Relaxed crystal structures

LaNiOs (Imma), relaxed in r2SCAN:
{"group": "Imma", "cell": {"a": 5.035, "b": 5.472, "c": 7.792}, "sites": [["La", "4e", 0, 0.25, 0.62], ["Ni", "4a", 0, 0, 0], ["Os", "4c", 0.25, 0.25, 0.25]]}

La2NiZn (P21/m), relaxed in r2SCAN:
{"group": "P2_1/m", "cell": {"a": 6.112, "b": 4.622, "c": 7.676, "beta": 110.38}, "sites": [["La", "2e", 0.2162, 0.25, 0.44], ["La", "2e", 0.2472, 0.25, 0.9287], ["Ni", "2e", 0.5579, 0.25, 0.2736], ["Zn", "2e", 0.6594, 0.25, 0.78]]}

La2NiZn (Amm2), relaxed in r2SCAN:
{"group": "Amm2", "cell": {"a": 4.559, "b": 3.926, "c": 11.428}, "sites": [["La", "2a", 0, 0, 0.138], ["La", "2b", 0.5, 0, 0.8697], ["Ni", "2a", 0, 0, 0.4593], ["Zn", "2b", 0.5, 0, 0.5743]]}
